Relaxed surfaces of HfTi5C4 (C2/m)

Miller indices refer to the conventional cell with roughly a = 13.3 Å, b = 3.1 Å, c = 6.2 Å, beta = 104.7°. A slab's termination, or an adsorbate's site, needn't be the most stable one. Unless it was free, the lattice is the bulk crystal's, which may come from another functional.

A (100) slab (8 C, 2 Hf and 10 Ti atoms), relaxed in PBEsol:
20
Lattice="3.1096 0 0 0 6.1555 0 0 0 25.9675" pbc="T T F"
C 0 2.746 7.469
Ti 1.555 1.323 7.658
Ti 1.555 4.158 7.675
C 1.555 1.113 9.724
Ti 0 5.821 9.705
Hf 0 2.735 9.765
C 1.555 4.348 9.757
Ti 1.555 1.282 11.899
Ti 1.555 4.181 11.881
C 0 2.761 11.995
C 1.555 1.033 13.973
Ti 0 2.511 14.069
Ti 0 5.768 14.087
Hf 1.555 1.059 16.203
C 0 2.68 16.244
C 0 5.601 16.21
Ti 1.555 4.128 16.262
Ti 0 2.47 18.309
Ti 0 5.791 18.292
C 1.555 1.048 18.499

A (11-2) slab (20 C, 5 Hf and 25 Ti atoms), relaxed in PBEsol:
50
Lattice="6.8675 0 0 2.9349 8.2435 0 0 0 23.9433" pbc="T T F"
C 4.747 0.759 7.541
C 7.584 2.178 7.464
C 2.211 6.132 7.507
Hf 6.864 0.019 7.614
C 5.057 7.499 7.643
Ti 5.573 2.691 7.681
Ti 7.091 7.002 7.681
Ti 2.726 1.292 7.757
Ti 8.344 4.168 7.75
Ti 4.203 5.629 7.776
Ti 4.845 0.79 9.708
C 5.457 2.848 9.748
C 8.302 4.233 9.727
Hf 7.568 2.08 9.804
Ti 6.261 4.788 9.816
Ti 9.047 6.245 9.809
Ti 4.933 7.63 9.778
C 9.771 8.22 9.8
C 2.817 1.331 9.855
Ti 3.433 3.36 9.88
Ti 2.712 1.482 11.948
Ti 5.544 2.899 11.878
C 6.156 4.957 11.914
C 9.004 6.317 11.908
Ti 6.808 0.069 11.972
C 7.547 2.065 12.036
C 3.528 3.424 12.03
Hf 8.276 4.191 11.972
Ti 6.972 6.899 11.996
Ti 4.139 5.483 12.066
C 6.78 0.162 14.143
Ti 7.504 2.136 14.134
Ti 3.423 3.593 14.127
Ti 6.25 5.021 14.063
Hf 8.983 6.301 14.14
C 6.867 7.05 14.089
Ti 4.751 0.752 14.166
C 8.249 4.148 14.216
C 4.227 5.533 14.196
Ti 4.838 7.591 14.235
Ti 5.481 2.753 16.167
Ti 8.207 4.213 16.193
Ti 6.958 7.089 16.186
Hf 6.753 0.119 16.329
C 4.626 0.882 16.3
Ti 2.593 1.38 16.262
Ti 4.11 5.69 16.262
C 7.472 2.249 16.436
C 4.937 7.622 16.402
C 8.967 6.203 16.479

A (110) slab (16 C, 4 Hf and 20 Ti atoms), relaxed in PBEsol:
40
Lattice="6.1555 0 0 -1.7035 6.6529 0 0 0 27.0776" pbc="T T F"
Ti 4.537 1.753 8.213
Ti 1.475 1.837 8.293
C 4.479 3.657 8.591
Hf 4.418 5.835 8.951
Ti 1.351 5.96 9.188
C 3.005 1.341 9.54
C -0.052 1.4 9.509
Ti 3.048 3.386 10.079
Ti -0.233 3.45 10.073
C -0.137 5.549 10.453
C 2.831 5.508 10.454
Ti 1.431 0.976 10.967
Ti 4.62 0.994 10.98
C 4.471 3.028 11.567
Hf 4.44 5.206 12.029
Ti 1.37 5.195 12.06
C 0.007 0.726 12.57
Ti -0.241 2.743 13.036
Ti 3.029 2.754 13.068
C 2.826 4.804 13.532
C -0.077 4.868 13.546
Ti 1.423 0.266 14.009
Ti 4.693 0.276 14.041
C 4.445 2.293 14.508
Ti 1.379 4.477 15.017
Hf 4.464 4.466 15.048
C 4.434 6.644 15.51
Ti -0.168 2.025 16.097
Ti 3.021 2.043 16.11
C 2.886 4.123 16.625
C -0.082 4.164 16.624
Ti 2.982 6.222 17.005
Ti -0.299 6.286 16.999
C 1.447 1.679 17.538
C 4.504 1.62 17.569
Ti 1.398 3.712 17.89
Hf 4.486 3.838 18.126
C 4.425 6.015 18.487
Ti 2.977 1.182 18.785
Ti -0.085 1.266 18.864
